Relaxed structures: FrRb2Ag3As2

One point defect at a time was put into FrRb2Ag3As2: Rb vacancy; F interstitial. The perfect cell has 32 atoms. Its lattice was held, and the atoms relaxed.

FrRb2Ag3As2 (R-3m), relaxed in r2SCAN:
{"group": "R-3m", "cell": {"a": 6.268, "c": 22.054}, "sites": [["Ag", "9d", 0, 0.5, 0.5], ["As", "6c", 0, 0, 0.248], ["Fr", "3a", 0, 0, 0], ["Rb", "6c", 0, 0, 0.4096]]}

FrRb2Ag3As2 (R-3m), relaxed in PBEsol:
{"group": "R-3m", "cell": {"a": 6.173, "c": 21.755}, "sites": [["Ag", "9d", 0, 0.5, 0.5], ["As", "6c", 0, 0, 0.2489], ["Fr", "3a", 0, 0, 0], ["Rb", "6c", 0, 0, 0.4099]]}

FrRb2Ag3As2 (R-3m), relaxed in r2SCAN+D3(BJ):
{"group": "R-3m", "cell": {"a": 6.187, "c": 21.909}, "sites": [["Ag", "9d", 0, 0.5, 0.5], ["As", "6c", 0, 0, 0.2493], ["Fr", "3a", 0, 0, 0], ["Rb", "6c", 0, 0, 0.4096]]}

A neutral Rb vacancy in FrRb2Ag3As2 (R-3m), 32-atom cell, relaxed in r2SCAN:
{"group": "R3m", "cell": {"a": 12.537, "c": 22.054}, "sites": [["Ag", "9b", 0.0838, 0.1676, 0.6671], ["Ag", "9b", 0.1679, 0.084, 0.3318], ["Ag", "18c", 0.0812, 0.4116, 0.6671], ["As", "3a", 0, 0, 0.2516], ["As", "3a", 0, 0, 0.7465], ["As", "9b", 0.0032, 0.5016, 0.2517], ["As", "9b", 0.1667, 0.3334, 0.08], ["Fr", "3a", 0, 0, 0.5003], ["Fr", "9b", 0.0332, 0.5166, 0.5084], ["Rb", "3a", 0, 0, 0.0847], ["Rb", "9b", 0.0009, 0.5004, 0.0893], ["Rb", "9b", 0.0044, 0.5022, 0.9065]]}

A neutral Rb vacancy in FrRb2Ag3As2 (R-3m), 32-atom cell, relaxed in PBEsol:
{"group": "R3m", "cell": {"a": 12.346, "c": 21.755}, "sites": [["Ag", "9b", 0.0834, 0.1667, 0.167], ["Ag", "9b", 0.1678, 0.0839, 0.8316], ["Ag", "18c", 0.0816, 0.4122, 0.167], ["As", "3a", 0, 0, 0.2483], ["As", "3a", 0, 0, 0.7503], ["As", "9b", 0.003, 0.5015, 0.7509], ["As", "9b", 0.1669, 0.3338, 0.5809], ["Fr", "3a", 0, 0, 0.0003], ["Fr", "9b", 0.0337, 0.5169, 0.0087], ["Rb", "3a", 0, 0, 0.5854], ["Rb", "9b", 0.0012, 0.5006, 0.5889], ["Rb", "9b", 0.0045, 0.5022, 0.4064]]}

A neutral Rb vacancy in FrRb2Ag3As2 (R-3m), 32-atom cell, relaxed in r2SCAN+D3(BJ):
{"group": "R3m", "cell": {"a": 12.374, "c": 21.909}, "sites": [["Ag", "9b", 0.0835, 0.1671, 0.167], ["Ag", "9b", 0.1678, 0.0839, 0.832], ["Ag", "18c", 0.0824, 0.4132, 0.1669], ["As", "3a", 0, 0, 0.2485], ["As", "3a", 0, 0, 0.7503], ["As", "9b", 0.0001, 0.5001, 0.2481], ["As", "9b", 0.003, 0.5015, 0.7505], ["Fr", "3a", 0, 0, 0.0004], ["Fr", "9b", 0.029, 0.5145, 0.0072], ["Rb", "3a", 0, 0, 0.5863], ["Rb", "9b", 0.0006, 0.5003, 0.5897], ["Rb", "9b", 0.0038, 0.5019, 0.4066]]}

A neutral F interstitial in FrRb2Ag3As2 (R-3m), 32-atom cell, relaxed in r2SCAN:
33
Lattice="-6.2685 -3.6191 7.3513 6.2685 -3.6191 7.3513 0 7.2382 7.3513" pbc="T T T"
Ag -1.551 0.898 3.663
As 0.012 -0.022 5.452
Rb 0.052 3.587 5.571
Rb -3.175 -1.767 5.734
Rb 3.179 -1.767 5.694
Fr 0.013 -3.601 7.351
Fr -3.03 1.989 7.351
F -1.53 4.588 7.351
Fr -0.08 7.101 7.351
Rb 0.007 0.006 9.034
As -3.119 -1.785 9.244
As 3.154 -1.804 9.217
As 0.013 3.549 9.286
Ag -0.022 -5.42 11.038
Ag -4.683 -2.729 11.016
Ag -1.554 -2.691 11.027
Ag 1.58 -2.675 11.03
Ag -3.107 0.031 11.024
Ag 3.17 -0.019 11.004
Ag -1.601 2.736 11.05
Ag 4.666 2.712 11.014
Ag 1.685 2.919 11.027
Ag 0.016 5.397 11.04
As 0.014 -3.594 12.81
As -3.139 1.829 12.837
As 3.067 1.786 12.768
Rb 0.001 0.009 13.02
Fr -3.125 -1.789 14.703
Rb 0.057 -3.633 16.32
Rb -3.12 1.869 16.36
Rb 3.08 1.839 16.483
As -0.025 -0.001 16.602
Ag 1.553 -0.895 18.391

A neutral F interstitial in FrRb2Ag3As2 (R-3m), 32-atom cell, relaxed in PBEsol:
33
Lattice="-6.1729 -3.5639 7.2518 6.1729 -3.5639 7.2518 0 7.1279 7.2518" pbc="T T T"
Ag -1.527 0.893 3.619
As 0.015 -0.021 5.4
Rb 0.073 3.533 5.486
Rb 3.113 -1.76 5.605
Rb -3.112 -1.741 5.634
Fr 0.002 -3.542 7.257
Fr -2.999 1.934 7.252
F -1.515 4.503 7.252
Fr -0.056 7.032 7.252
Rb 0.006 0.012 8.911
As -3.07 -1.766 9.093
As 3.099 -1.761 9.087
As 0.008 3.531 9.11
Ag -0.027 -5.338 10.893
Ag -4.61 -2.692 10.863
Ag -1.534 -2.656 10.878
Ag 1.548 -2.629 10.889
Ag -3.051 0.026 10.866
Ag 3.11 0.002 10.872
Ag -1.553 2.694 10.884
Ag 4.609 2.674 10.879
Ag 1.607 2.783 10.878
Ag 0.011 5.328 10.876
As 3.054 1.772 12.646
As 0.006 -3.541 12.663
As -3.074 1.804 12.668
Rb 0.008 0.011 12.844
Fr -3.069 -1.769 14.498
Rb 0.048 -3.565 16.121
Rb -3.081 1.816 16.15
Rb 3.023 1.829 16.27
As -0.026 0.003 16.356
Ag 1.537 -0.876 18.137

A neutral F interstitial in FrRb2Ag3As2 (R-3m), 32-atom cell, relaxed in r2SCAN+D3(BJ):
33
Lattice="-6.1869 -3.572 7.3029 6.1869 -3.572 7.3029 0 7.144 7.3029" pbc="T T T"
Ag -1.531 0.89 3.641
As 0.013 -0.022 5.446
Rb 0.065 3.537 5.529
Rb 3.128 -1.755 5.655
Rb -3.123 -1.747 5.685
Fr 0.008 -3.553 7.306
Fr -3.006 1.938 7.303
F -1.511 4.526 7.303
Fr -0.058 7.043 7.303
Rb 0.008 0.008 8.971
As 3.109 -1.771 9.137
As -3.077 -1.766 9.151
As 0.016 3.517 9.183
Ag -4.621 -2.697 10.941
Ag -3.062 0.027 10.946
Ag 3.123 -0.007 10.942
Ag -0.025 -5.35 10.968
Ag -1.535 -2.659 10.954
Ag 1.555 -2.638 10.962
Ag -1.568 2.701 10.967
Ag 4.616 2.678 10.951
Ag 1.637 2.836 10.954
Ag 0.011 5.336 10.958
As 3.037 1.772 12.725
As 0.009 -3.548 12.758
As -3.088 1.807 12.772
Rb 0.003 0.011 12.937
Fr -3.081 -1.77 14.603
Rb 0.049 -3.578 16.224
Rb -3.084 1.831 16.254
Rb 3.03 1.825 16.38
As -0.026 0.001 16.463
Ag 1.536 -0.881 18.268
